Relaxed structures from a DFT study of the hcp Ru(0001) / B20 CoSi(001) junction

They can include metastable forms and reference structures, such as a clean host or a free molecule. Learned potentials proposed many of the starting structures, and made any amorphous part.

The stack (Co50Ru75Si50), relaxed in r2SCAN under constraints:
175
Lattice="9.775 0 0 0.1875 9.7713 0 0 0 34" pbc="T T F"
Ru 8.265 0.437 6.5
Ru 1.109 1.088 6.5
Ru 3.729 1.74 6.5
Ru 6.348 2.391 6.5
Ru 8.967 3.042 6.5
Ru 1.811 3.694 6.5
Ru 4.43 4.345 6.5
Ru 7.049 4.997 6.5
Ru 9.669 5.648 6.5
Ru 2.513 6.299 6.5
Ru 5.132 6.951 6.5
Ru 7.751 7.602 6.5
Ru 0.595 8.254 6.5
Ru 3.214 8.905 6.5
Ru 5.834 9.557 6.5
Ru 2.617 0.649 8.628
Ru 5.236 1.3 8.628
Ru 7.855 1.952 8.628
Ru 0.699 2.603 8.628
Ru 3.318 3.255 8.628
Ru 5.938 3.906 8.628
Ru 8.557 4.558 8.628
Ru 1.401 5.209 8.628
Ru 4.02 5.86 8.628
Ru 6.639 6.512 8.628
Ru 9.258 7.163 8.628
Ru 2.103 7.815 8.628
Ru 4.722 8.466 8.628
Ru 7.341 9.118 8.628
Ru 9.96 9.769 8.628
Ru 8.958 3.04 10.747
Ru 4.415 4.348 10.748
Ru 9.665 5.648 10.748
Ru 5.136 6.957 10.747
Ru 0.604 8.267 10.74
Ru 8.269 0.434 10.769
Ru 1.119 1.082 10.763
Ru 3.739 1.738 10.773
Ru 6.339 2.38 10.768
Ru 1.807 3.691 10.753
Ru 7.045 4.997 10.751
Ru 2.509 6.307 10.753
Ru 7.752 7.616 10.759
Ru 3.22 8.911 10.76
Ru 5.842 9.578 10.765
Ru 5.909 3.923 12.843
Ru 8.53 4.543 12.847
Ru 4.003 5.889 12.844
Ru 2.639 0.672 12.919
Ru 7.863 1.938 12.917
Ru 0.674 2.589 12.856
Ru 3.301 3.245 12.925
Ru 1.418 5.224 12.854
Ru 6.65 6.51 12.864
Ru 9.288 7.191 12.853
Ru 2.09 7.788 12.89
Ru 4.775 8.477 12.874
Ru 7.324 9.147 12.919
Ru 0.204 9.755 12.907
Ru 5.227 1.293 12.977
Ru 6.375 2.503 14.923
Ru 1.717 3.708 14.89
Ru 4.402 4.392 14.922
Ru 9.608 5.672 14.865
Ru 5.156 6.927 14.924
Ru 3.26 8.822 14.885
Ru 8.32 0.396 15.039
Ru 1.136 1.124 14.977
Ru 8.988 3.088 14.995
Ru 7.075 5.004 14.975
Ru 7.795 7.57 14.973
Ru 0.619 8.259 15.036
Ru 3.737 1.766 15.206
Ru 5.839 9.549 15.209
Ru 2.533 6.331 15.318
Si 8.461 1.779 16.987
Co 2.436 3.938 17.045
Si 0.833 5.676 16.985
Co 8.203 5.866 16.999
Si 6.556 7.649 16.971
Co 4.246 7.889 16.995
Si 2.705 9.741 16.952
Co 0.2 0.063 17.054
Co 6.096 1.821 17.102
Si 4.703 3.589 17.06
Si 7.165 3.897 17.42
Si 9.159 7.864 17.401
Si 1.24 2.057 17.521
Si 5.018 0.02 17.722
Si 3.334 5.949 17.68
Co 9.536 3.763 17.776
Co 5.69 5.655 17.763
Co 1.768 7.704 17.783
Co 7.664 9.562 17.826
Co 3.588 1.783 17.942
Co 1.739 0.308 19.12
Co 7.666 2.253 19.108
Co 3.848 4.199 19.138
Si 1.525 4.354 19.146
Co 9.722 6.155 19.058
Si 7.415 6.313 19.127
Co 5.828 8.079 19.124
Si 9.214 0.468 19.169
Si 5.378 2.4 19.223
Si 3.502 8.288 19.162
Si 6.669 0.212 19.945
Si 8.7 4.138 19.914
Si 4.857 6.082 19.941
Si 0.935 8.04 19.914
Si 2.772 2.171 20
Co 0.41 2.399 20.03
Co 6.329 4.342 20.041
Co 2.45 6.303 20.004
Co 8.337 8.233 20.025
Co 4.276 0.414 20.059
Co 0.214 0.032 21.299
Si 8.419 1.814 21.344
Co 6.132 1.98 21.325
Co 2.25 3.955 21.312
Si 0.674 5.72 21.329
Co 8.163 5.894 21.291
Co 4.281 7.842 21.297
Si 4.554 3.763 21.364
Si 6.581 7.665 21.351
Si 2.689 9.619 21.352
Si 5.09 0.095 22.174
Co 3.587 1.833 22.222
Si 1.208 2.058 22.166
Co 9.495 3.797 22.21
Si 7.128 4.014 22.165
Co 5.625 5.744 22.218
Si 3.245 5.965 22.157
Co 1.744 7.694 22.206
Si 9.149 7.914 22.156
Co 7.653 9.651 22.214
Co 1.771 0.281 23.498
Si 9.25 0.464 23.544
Co 7.674 2.235 23.498
Si 5.378 2.418 23.544
Co 3.801 4.189 23.498
Si 1.505 4.372 23.544
Co 9.704 6.144 23.498
Si 7.408 6.326 23.544
Co 5.831 8.098 23.498
Si 3.535 8.281 23.544
Si 6.677 0.219 24.364
Co 4.303 0.441 24.415
Si 2.805 2.173 24.364
Co 0.43 2.395 24.415
Si 8.707 4.127 24.364
Co 6.333 4.349 24.415
Si 4.835 6.082 24.364
Co 2.46 6.304 24.415
Si 0.962 8.036 24.364
Co 8.363 8.258 24.415
Co 0.223 0.037 25.693
Si 8.422 1.808 25.739
Co 6.125 1.991 25.693
Si 4.549 3.763 25.739
Co 2.253 3.946 25.693
Si 0.677 5.717 25.739
Co 8.155 5.9 25.693
Si 6.579 7.671 25.739
Co 4.283 7.854 25.693
Si 2.707 9.626 25.739
Si 5.092 0.099 26.559
Co 3.594 1.831 26.61
Si 1.22 2.053 26.559
Co 9.497 3.786 26.61
Si 7.122 4.008 26.559
Co 5.624 5.74 26.61
Si 3.25 5.962 26.559
Co 1.752 7.694 26.61
Si 9.152 7.916 26.559
Co 7.654 9.648 26.61

The stack (Co50Ru75Si50), relaxed in r2SCAN under constraints:
175
Lattice="9.775 0 0 0.1875 9.7713 0 0 0 34" pbc="T T F"
Ru 8.265 0.437 6.5
Ru 1.109 1.088 6.5
Ru 3.729 1.74 6.5
Ru 6.348 2.391 6.5
Ru 8.967 3.042 6.5
Ru 1.811 3.694 6.5
Ru 4.43 4.345 6.5
Ru 7.049 4.997 6.5
Ru 9.669 5.648 6.5
Ru 2.513 6.299 6.5
Ru 5.132 6.951 6.5
Ru 7.751 7.602 6.5
Ru 0.595 8.254 6.5
Ru 3.214 8.905 6.5
Ru 5.834 9.557 6.5
Ru 2.617 0.649 8.628
Ru 5.236 1.3 8.628
Ru 7.855 1.952 8.628
Ru 0.699 2.603 8.628
Ru 3.318 3.255 8.628
Ru 5.938 3.906 8.628
Ru 8.557 4.558 8.628
Ru 1.401 5.209 8.628
Ru 4.02 5.86 8.628
Ru 6.639 6.512 8.628
Ru 9.258 7.163 8.628
Ru 2.103 7.815 8.628
Ru 4.722 8.466 8.628
Ru 7.341 9.118 8.628
Ru 9.96 9.769 8.628
Ru 8.274 0.45 10.74
Ru 7.04 4.994 10.747
Ru 2.497 6.302 10.748
Ru 7.748 7.602 10.748
Ru 3.218 8.911 10.747
Ru 1.115 1.093 10.759
Ru 3.736 1.76 10.766
Ru 6.351 2.387 10.77
Ru 8.976 3.035 10.762
Ru 1.821 3.691 10.772
Ru 4.421 4.333 10.767
Ru 9.664 5.644 10.753
Ru 5.128 6.951 10.75
Ru 0.591 8.26 10.753
Ru 5.834 9.569 10.759
Ru 3.992 5.877 12.842
Ru 6.612 6.497 12.846
Ru 2.086 7.844 12.844
Ru 2.669 0.658 12.876
Ru 5.219 1.33 12.919
Ru 7.872 1.937 12.908
Ru 0.721 2.624 12.918
Ru 5.945 3.891 12.917
Ru 8.531 4.543 12.854
Ru 1.383 5.198 12.921
Ru 9.276 7.176 12.854
Ru 4.731 8.463 12.863
Ru 7.372 9.144 12.852
Ru 9.947 9.742 12.888
Ru 3.309 3.246 12.976
Ru 1.153 1.002 14.885
Ru 4.454 4.456 14.921
Ru 9.577 5.658 14.889
Ru 2.48 6.344 14.918
Ru 7.69 7.624 14.864
Ru 3.239 8.878 14.927
Ru 8.287 0.441 15.038
Ru 6.401 2.351 15.045
Ru 8.993 3.078 14.973
Ru 7.071 5.041 14.992
Ru 5.158 6.958 14.978
Ru 5.877 9.519 14.964
Ru 3.734 1.73 15.213
Ru 1.815 3.719 15.2
Ru 0.614 8.28 15.313
Si 0.617 1.942 16.95
Co 2.156 0.091 16.994
Si 6.557 3.743 16.989
Co 0.531 5.908 17.042
Si 8.698 7.648 16.984
Co 6.295 7.837 16.999
Si 4.653 9.622 16.971
Co 8.071 2.029 17.054
Co 4.196 3.787 17.103
Si 2.801 5.558 17.058
Si 7.064 0.062 17.401
Si 5.263 5.864 17.412
Si 9.111 4.026 17.52
Si 3.113 1.99 17.728
Si 1.433 7.917 17.672
Co 5.574 1.76 17.833
Co 7.631 5.732 17.771
Co 3.787 7.624 17.763
Co 9.64 9.672 17.779
Co 1.684 3.755 17.94
Co 3.738 0.277 19.127
Co 9.611 2.277 19.118
Co 5.764 4.223 19.109
Co 1.944 6.169 19.136
Si 9.397 6.325 19.143
Co 7.818 8.125 19.057
Si 5.511 8.283 19.128
Si 1.41 0.485 19.161
Si 7.312 2.438 19.171
Si 3.475 4.37 19.222
Si 8.619 0.238 19.912
Si 4.766 2.182 19.948
Si 6.797 6.108 19.913
Si 2.953 8.051 19.94
Co 6.247 0.431 20.026
Si 0.869 4.14 19.999
Co 8.282 4.369 20.029
Co 4.425 6.312 20.042
Co 0.546 8.272 20.002
Co 2.372 2.384 20.058
Co 2.19 0.04 21.297
Co 8.086 2.001 21.299
Si 6.517 3.784 21.345
Co 4.229 3.95 21.326
Co 0.347 5.925 21.311
Si 8.546 7.69 21.328
Co 6.26 7.863 21.291
Si 0.598 1.817 21.352
Si 2.651 5.733 21.363
Si 4.677 9.634 21.352
Si 7.059 0.111 22.156
Co 5.562 1.849 22.215
Si 3.186 2.065 22.174
Co 1.684 3.802 22.221
Si 9.08 4.027 22.166
Co 7.592 5.766 22.21
Si 5.225 5.983 22.165
Co 3.722 7.713 22.219
Si 1.341 7.934 22.157
Co 9.616 9.663 22.207
Co 3.741 0.296 23.498
Si 1.445 0.478 23.544
Co 9.643 2.25 23.498
Si 7.347 2.433 23.544
Co 5.771 4.204 23.498
Si 3.475 4.387 23.544
Co 1.898 6.159 23.498
Si 9.377 6.341 23.544
Co 7.801 8.113 23.498
Si 5.505 8.296 23.544
Si 8.647 0.234 24.364
Co 6.272 0.456 24.415
Si 4.774 2.188 24.364
Co 2.4 2.41 24.415
Si 0.902 4.142 24.364
Co 8.302 4.364 24.415
Si 6.804 6.096 24.364
Co 4.43 6.318 24.415
Si 2.932 8.051 24.364
Co 0.557 8.273 24.415
Co 2.192 0.052 25.694
Si 0.616 1.823 25.74
Co 8.095 2.006 25.694
Si 6.519 3.778 25.74
Co 4.222 3.96 25.694
Si 2.646 5.732 25.74
Co 0.35 5.915 25.694
Si 8.549 7.686 25.74
Co 6.252 7.869 25.694
Si 4.676 9.64 25.74
Si 7.062 0.114 26.56
Co 5.564 1.846 26.611
Si 3.189 2.068 26.56
Co 1.691 3.8 26.611
Si 9.092 4.022 26.56
Co 7.594 5.755 26.611
Si 5.219 5.977 26.56
Co 3.721 7.709 26.611
Si 1.347 7.931 26.56
Co 9.624 9.663 26.611

The stack (Co49Ru75Si49), relaxed in r2SCAN under constraints:
173
Lattice="9.775 0 0 0.1875 9.7713 0 0 0 34" pbc="T T F"
Ru 8.265 0.437 6.5
Ru 1.109 1.088 6.5
Ru 3.729 1.74 6.5
Ru 6.348 2.391 6.5
Ru 8.967 3.042 6.5
Ru 1.811 3.694 6.5
Ru 4.43 4.345 6.5
Ru 7.049 4.997 6.5
Ru 9.669 5.648 6.5
Ru 2.513 6.299 6.5
Ru 5.132 6.951 6.5
Ru 7.751 7.602 6.5
Ru 0.595 8.254 6.5
Ru 3.214 8.905 6.5
Ru 5.834 9.557 6.5
Ru 2.617 0.649 8.628
Ru 5.236 1.3 8.628
Ru 7.855 1.952 8.628
Ru 0.699 2.603 8.628
Ru 3.318 3.255 8.628
Ru 5.938 3.906 8.628
Ru 8.557 4.558 8.628
Ru 1.401 5.209 8.628
Ru 4.02 5.86 8.628
Ru 6.639 6.512 8.628
Ru 9.258 7.163 8.628
Ru 2.103 7.815 8.628
Ru 4.722 8.466 8.628
Ru 7.341 9.118 8.628
Ru 9.96 9.769 8.628
Ru 1.804 3.697 10.745
Ru 5.13 6.952 10.75
Ru 3.21 8.911 10.741
Ru 8.262 0.455 10.757
Ru 1.106 1.097 10.755
Ru 3.732 1.742 10.751
Ru 6.358 2.403 10.763
Ru 8.964 3.029 10.762
Ru 4.437 4.35 10.763
Ru 7.049 4.997 10.762
Ru 9.671 5.641 10.76
Ru 2.51 6.306 10.759
Ru 7.742 7.602 10.755
Ru 0.603 8.256 10.757
Ru 5.835 9.562 10.754
Ru 9.254 7.164 12.847
Ru 7.374 9.131 12.847
Ru 9.746 0.008 12.871
Ru 2.615 0.647 12.859
Ru 5.245 1.345 12.87
Ru 0.682 2.605 12.915
Ru 3.308 3.259 12.866
Ru 5.954 3.903 12.93
Ru 8.562 4.513 12.866
Ru 1.42 5.224 12.889
Ru 4.022 5.883 12.87
Ru 6.612 6.515 12.898
Ru 2.128 7.824 12.887
Ru 4.695 8.45 12.877
Ru 7.852 1.941 12.958
Ru 5.832 9.542 14.83
Ru 3.712 1.75 14.934
Ru 4.37 4.381 14.95
Ru 9.702 5.672 14.908
Ru 7.74 7.579 14.918
Ru 1.095 1.062 14.95
Ru 1.84 3.759 15.004
Ru 7.162 5.093 15.018
Ru 2.477 6.331 15.039
Ru 0.602 8.223 14.956
Ru 3.219 8.938 15.031
Ru 6.347 2.4 15.13
Ru 8.967 3.094 15.076
Ru 5.142 7.013 15.092
Ru 8.257 0.444 15.18
Si 5.88 4.365 16.786
Si 4.824 0.672 16.879
Si 0.891 2.507 16.87
Si 8.979 8.371 16.919
Co 6.656 8.669 16.907
Co 2.508 0.802 16.981
Si 3.55 3.033 17.046
Co 3.856 5.744 17.015
Co 0.705 6.528 16.981
Si 9.252 4.556 17.157
Si 1.839 8.477 17.168
Si 7.421 0.995 17.371
Co 7.93 6.403 17.58
Si 5.682 6.802 17.578
Co 9.753 0.548 17.669
Co 1.898 4.455 17.706
Co 4.103 8.445 17.657
Co 5.8 2.48 17.866
Co 9.816 3.024 18.92
Co 2.196 6.87 18.939
Co 3.994 1.05 19.015
Si 1.676 1.218 19.034
Si 7.561 3.184 19.003
Co 5.929 4.94 18.955
Si 9.646 7.049 19.02
Co 8.11 8.856 18.979
Si 5.802 9.067 19.021
Si 3.616 5.068 19.127
Si 8.896 0.984 19.767
Si 1.101 4.869 19.797
Si 7.081 6.823 19.78
Si 3.173 8.777 19.754
Co 6.508 1.166 19.946
Si 4.968 2.91 19.888
Co 2.593 3.112 19.939
Co 8.511 5.08 19.877
Co 4.689 7.057 19.871
Co 0.797 8.987 19.905
Si 4.734 0.587 21.224
Co 2.444 0.77 21.158
Si 0.844 2.556 21.216
Co 8.343 2.738 21.152
Si 6.758 4.507 21.209
Co 4.466 4.703 21.202
Si 2.893 6.477 21.201
Co 0.606 6.641 21.164
Si 8.809 8.418 21.214
Co 6.522 8.585 21.159
Si 7.322 0.849 22.039
Si 3.425 2.8 22.048
Si 9.333 4.755 22.022
Si 5.473 6.718 22.024
Si 1.598 8.666 22.027
Co 9.686 0.636 22.078
Co 5.812 2.586 22.092
Co 1.929 4.545 22.082
Co 7.843 6.486 22.075
Co 3.968 8.441 22.073
Co 3.991 1.028 23.364
Si 1.695 1.21 23.41
Co 0.119 2.982 23.364
Si 7.598 3.165 23.41
Co 6.021 4.936 23.364
Si 3.725 5.119 23.41
Co 2.149 6.89 23.364
Si 9.628 7.073 23.41
Co 8.051 8.845 23.364
Si 5.755 9.027 23.41
Si 8.897 0.966 24.23
Si 5.025 2.92 24.23
Si 1.152 4.874 24.23
Si 7.055 6.828 24.23
Si 3.182 8.783 24.23
Co 6.523 1.188 24.28
Co 2.65 3.142 24.28
Co 8.553 5.096 24.28
Co 4.68 7.05 24.28
Co 0.808 9.005 24.28
Si 4.739 0.601 25.605
Co 2.443 0.784 25.559
Si 0.867 2.555 25.605
Co 8.345 2.738 25.559
Si 6.769 4.509 25.605
Co 4.473 4.692 25.559
Si 2.897 6.464 25.605
Co 0.6 6.647 25.559
Si 8.799 8.418 25.605
Co 6.503 8.601 25.559
Si 7.312 0.846 26.425
Si 3.44 2.8 26.425
Si 9.342 4.754 26.425
Si 5.47 6.709 26.425
Si 1.597 8.663 26.425
Co 9.686 0.624 26.476
Co 5.814 2.578 26.476
Co 1.942 4.532 26.476
Co 7.844 6.487 26.476
Co 3.972 8.441 26.476

The stack (Co50Ru74Si50), relaxed in r2SCAN under constraints:
174
Lattice="9.775 0 0 0.1875 9.7713 0 0 0 34" pbc="T T F"
Ru 8.265 0.437 6.5
Ru 1.109 1.088 6.5
Ru 3.729 1.74 6.5
Ru 6.348 2.391 6.5
Ru 8.967 3.042 6.5
Ru 1.811 3.694 6.5
Ru 4.43 4.345 6.5
Ru 7.049 4.997 6.5
Ru 9.669 5.648 6.5
Ru 2.513 6.299 6.5
Ru 5.132 6.951 6.5
Ru 7.751 7.602 6.5
Ru 0.595 8.254 6.5
Ru 3.214 8.905 6.5
Ru 5.834 9.557 6.5
Ru 2.617 0.649 8.628
Ru 5.236 1.3 8.628
Ru 7.855 1.952 8.628
Ru 0.699 2.603 8.628
Ru 3.318 3.255 8.628
Ru 5.938 3.906 8.628
Ru 8.557 4.558 8.628
Ru 1.401 5.209 8.628
Ru 4.02 5.86 8.628
Ru 6.639 6.512 8.628
Ru 9.258 7.163 8.628
Ru 2.103 7.815 8.628
Ru 4.722 8.466 8.628
Ru 7.341 9.118 8.628
Ru 9.96 9.769 8.628
Ru 1.108 1.099 10.748
Ru 3.738 1.754 10.746
Ru 8.969 3.065 10.742
Ru 7.731 7.602 10.744
Ru 0.591 8.253 10.75
Ru 8.259 0.434 10.752
Ru 6.35 2.395 10.757
Ru 1.821 3.693 10.763
Ru 4.44 4.356 10.763
Ru 7.055 5.002 10.773
Ru 9.674 5.638 10.762
Ru 2.525 6.294 10.752
Ru 5.128 6.944 10.775
Ru 3.211 8.903 10.757
Ru 5.816 9.553 10.753
Ru 2.617 0.709 12.841
Ru 7.898 1.964 12.842
Ru 9.235 7.16 12.824
Ru 7.288 9.117 12.84
Ru 0.2 9.77 12.848
Ru 5.216 1.272 12.871
Ru 0.672 2.605 12.887
Ru 3.35 3.261 12.895
Ru 5.946 3.944 12.922
Ru 8.568 4.55 12.933
Ru 1.439 5.198 12.899
Ru 4.05 5.894 12.921
Ru 6.599 6.493 12.928
Ru 2.072 7.786 12.868
Ru 4.737 8.436 12.88
Ru 3.116 8.957 14.837
Ru 8.223 0.416 14.883
Ru 6.391 2.279 14.869
Ru 1.847 3.622 14.948
Ru 9.766 5.73 14.916
Ru 7.757 7.659 14.924
Ru 0.534 8.25 14.922
Ru 3.755 1.75 14.988
Ru 4.463 4.383 15.045
Ru 1.146 1.065 15.077
Ru 8.955 3.078 15.085
Ru 2.57 6.36 15.063
Ru 7.099 4.973 15.155
Ru 5.789 9.571 15.183
Co 5.303 6.895 16.71
Si 9.449 0.89 16.929
Si 5.536 2.941 16.927
Si 1.722 4.884 16.928
Co 7.108 1.09 16.98
Co 3.248 3.123 17.011
Co 9.099 4.914 17.034
Si 7.622 6.625 16.976
Si 3.904 8.687 16.959
Co 1.533 8.903 16.96
Si 2.292 1.134 17.442
Si 0.393 6.964 17.365
Si 4.247 5.089 17.537
Si 6.346 8.883 17.494
Si 8.054 3.051 17.571
Co 4.639 0.93 17.74
Co 0.736 2.837 17.696
Co 8.696 8.686 17.66
Co 2.772 6.808 17.789
Co 6.61 4.793 17.855
Co 8.684 1.341 19.038
Co 0.905 5.289 19.04
Co 6.815 7.218 19.027
Co 2.992 9.184 19.025
Si 6.36 1.533 19.108
Co 4.782 3.323 19.075
Si 2.463 3.499 19.101
Si 8.384 5.441 19.142
Si 4.557 7.367 19.054
Si 0.67 9.327 19.064
Si 9.698 3.246 19.848
Si 7.867 9.103 19.843
Si 3.793 1.295 19.868
Co 1.408 1.499 19.938
Si 5.804 5.189 19.929
Si 1.941 7.162 19.884
Co 5.479 9.311 19.933
Co 7.311 3.441 19.984
Co 3.439 5.418 19.965
Co 9.347 7.374 19.964
Co 7.127 1.092 21.228
Co 3.24 3.058 21.231
Co 9.154 5.008 21.242
Co 5.281 6.978 21.237
Co 1.41 8.929 21.23
Si 9.421 0.922 21.271
Si 5.538 2.871 21.288
Si 1.667 4.84 21.274
Si 7.575 6.795 21.28
Si 3.705 8.742 21.267
Co 4.587 0.945 22.139
Si 2.21 1.17 22.084
Co 0.716 2.906 22.138
Si 8.12 3.122 22.099
Co 6.617 4.861 22.149
Si 4.237 5.084 22.097
Co 2.744 6.821 22.142
Si 0.371 7.039 22.093
Co 8.647 8.771 22.141
Si 6.274 8.989 22.085
Co 8.67 1.353 23.426
Co 4.798 3.307 23.426
Co 0.925 5.262 23.426
Co 6.827 7.216 23.426
Co 2.955 9.17 23.426
Si 6.374 1.536 23.472
Si 2.501 3.49 23.472
Si 8.404 5.444 23.472
Si 4.531 7.399 23.472
Si 0.659 9.353 23.472
Si 3.801 1.291 24.292
Co 1.426 1.513 24.343
Si 9.703 3.245 24.292
Co 7.329 3.467 24.343
Si 5.831 5.2 24.292
Co 3.456 5.422 24.343
Si 1.958 7.154 24.292
Co 9.359 7.376 24.343
Si 7.861 9.108 24.292
Co 5.486 9.33 24.343
Co 7.121 1.109 25.622
Co 3.249 3.063 25.622
Co 9.151 5.018 25.622
Co 5.279 6.972 25.622
Co 1.406 8.926 25.622
Si 9.418 0.926 25.668
Si 5.545 2.881 25.668
Si 1.673 4.835 25.668
Si 7.575 6.789 25.668
Si 3.703 8.743 25.668
Co 4.59 0.949 26.538
Si 2.216 1.171 26.488
Co 0.718 2.904 26.538
Si 8.118 3.126 26.488
Co 6.62 4.858 26.538
Si 4.246 5.08 26.488
Co 2.748 6.812 26.538
Si 0.373 7.034 26.488
Co 8.65 8.766 26.538
Si 6.276 8.988 26.488

The stack (Co50Ru75Si50), relaxed in r2SCAN under constraints:
175
Lattice="9.775 0 0 0.1875 9.7713 0 0 0 34" pbc="T T F"
Ru 8.265 0.437 6.5
Ru 1.109 1.088 6.5
Ru 3.729 1.74 6.5
Ru 6.348 2.391 6.5
Ru 8.967 3.042 6.5
Ru 1.811 3.694 6.5
Ru 4.43 4.345 6.5
Ru 7.049 4.997 6.5
Ru 9.669 5.648 6.5
Ru 2.513 6.299 6.5
Ru 5.132 6.951 6.5
Ru 7.751 7.602 6.5
Ru 0.595 8.254 6.5
Ru 3.214 8.905 6.5
Ru 5.834 9.557 6.5
Ru 2.617 0.649 8.628
Ru 5.236 1.3 8.628
Ru 7.855 1.952 8.628
Ru 0.699 2.603 8.628
Ru 3.318 3.255 8.628
Ru 5.938 3.906 8.628
Ru 8.557 4.558 8.628
Ru 1.401 5.209 8.628
Ru 4.02 5.86 8.628
Ru 6.639 6.512 8.628
Ru 9.258 7.163 8.628
Ru 2.103 7.815 8.628
Ru 4.722 8.466 8.628
Ru 7.341 9.118 8.628
Ru 9.96 9.769 8.628
Ru 7.058 4.996 10.749
Ru 2.508 6.312 10.745
Ru 5.137 6.939 10.744
Ru 7.753 7.605 10.745
Ru 8.271 0.438 10.756
Ru 1.106 1.088 10.767
Ru 3.728 1.737 10.757
Ru 6.342 2.383 10.754
Ru 8.969 3.056 10.754
Ru 1.805 3.692 10.751
Ru 4.434 4.342 10.751
Ru 9.668 5.643 10.753
Ru 0.608 8.263 10.762
Ru 3.202 8.911 10.763
Ru 5.827 9.573 10.751
Ru 3.311 3.239 12.844
Ru 4.758 8.462 12.81
Ru 7.308 9.153 12.841
Ru 2.606 0.693 12.912
Ru 5.191 1.272 12.93
Ru 7.883 1.972 12.871
Ru 0.666 2.593 12.901
Ru 5.954 3.921 12.872
Ru 8.533 4.541 12.902
Ru 1.439 5.211 12.884
Ru 4.005 5.862 12.872
Ru 6.659 6.481 12.886
Ru 9.273 7.185 12.857
Ru 2.1 7.812 12.926
Ru 0.203 9.766 12.911
Ru 8.203 0.452 14.921
Ru 6.354 2.35 14.892
Ru 1.83 3.655 14.94
Ru 4.427 4.314 14.91
Ru 9.682 5.635 14.872
Ru 5.125 6.959 14.904
Ru 7.699 7.679 14.914
Ru 3.311 8.938 14.89
Ru 1.091 1.117 15.141
Ru 3.703 1.784 15.132
Ru 2.536 6.32 15.095
Ru 0.635 8.284 15.063
Ru 8.946 3.071 15.151
Ru 7.059 4.979 15.163
Ru 5.83 9.591 15.204
Si 9.063 7.113 16.677
Si 1.294 5.015 16.874
Si 4.519 5.554 16.929
Si 6.624 6.855 16.867
Si 2.31 8.4 16.851
Si 9.281 1.08 16.959
Co 6.965 1.254 17.009
Si 5.403 3.105 16.957
Co 3.14 3.569 17.078
Co 8.867 4.964 17.086
Co 4.521 8.003 17.112
Si 2.261 1.353 17.308
Si 7.893 3.154 17.668
Co 4.484 1.145 17.767
Co 0.633 2.933 17.756
Co 8.427 8.991 17.806
Si 6.177 9.237 17.795
Co 2.735 6.328 17.914
Co 6.476 4.908 17.967
Co 0.752 7.681 18.073
Co 2.767 9.286 18.961
Co 8.51 1.49 19.128
Co 6.529 7.356 19.098
Si 6.179 1.69 19.198
Co 4.637 3.451 19.165
Si 2.328 3.652 19.17
Co 0.746 5.348 19.166
Si 8.239 5.662 19.167
Si 0.432 9.489 19.221
Si 4.238 7.448 19.289
Si 3.584 1.409 19.896
Si 9.544 3.364 19.93
Co 1.239 1.605 20.026
Si 5.615 5.314 20.018
Si 1.77 7.233 20.008
Si 7.656 9.23 19.979
Co 5.269 9.451 20.043
Co 7.13 3.573 20.088
Co 9.123 7.52 20.149
Co 3.245 5.499 20.196
Co 6.942 1.225 21.33
Co 3.069 3.152 21.324
Co 8.96 5.114 21.313
Co 1.233 9.049 21.349
Si 9.241 1.051 21.381
Si 5.352 2.992 21.385
Si 1.461 4.927 21.4
Si 7.369 6.9 21.382
Co 5.094 7.096 21.372
Si 3.503 8.868 21.363
Co 4.396 1.066 22.239
Si 2.031 1.284 22.186
Si 7.94 3.241 22.203
Si 4.067 5.194 22.249
Si 0.183 7.153 22.218
Si 6.086 9.114 22.199
Co 0.53 3.009 22.252
Co 6.44 4.978 22.257
Co 2.555 6.948 22.266
Co 8.456 8.902 22.259
Co 8.484 1.465 23.539
Co 4.612 3.419 23.539
Co 0.739 5.373 23.539
Co 6.642 7.327 23.539
Co 2.769 9.282 23.539
Si 6.188 1.647 23.585
Si 2.316 3.602 23.585
Si 8.218 5.556 23.585
Si 4.346 7.51 23.585
Si 0.473 9.465 23.585
Si 3.615 1.403 24.405
Si 9.518 3.357 24.405
Si 5.645 5.311 24.405
Si 1.773 7.265 24.405
Si 7.675 9.22 24.405
Co 1.241 1.625 24.456
Co 7.143 3.579 24.456
Co 3.271 5.533 24.456
Co 9.173 7.487 24.456
Co 5.301 9.442 24.456
Co 6.936 1.221 25.735
Co 3.063 3.175 25.735
Co 8.966 5.129 25.735
Co 5.093 7.084 25.735
Co 1.221 9.038 25.735
Si 9.232 1.038 25.781
Si 5.36 2.992 25.781
Si 1.487 4.947 25.781
Si 7.39 6.901 25.781
Si 3.517 8.855 25.781
Si 2.03 1.283 26.601
Si 7.933 3.237 26.601
Si 4.06 5.191 26.601
Si 0.188 7.146 26.601
Si 6.09 9.1 26.601
Co 4.405 1.061 26.651
Co 0.532 3.015 26.651
Co 6.435 4.969 26.651
Co 2.562 6.924 26.651
Co 8.465 8.878 26.651
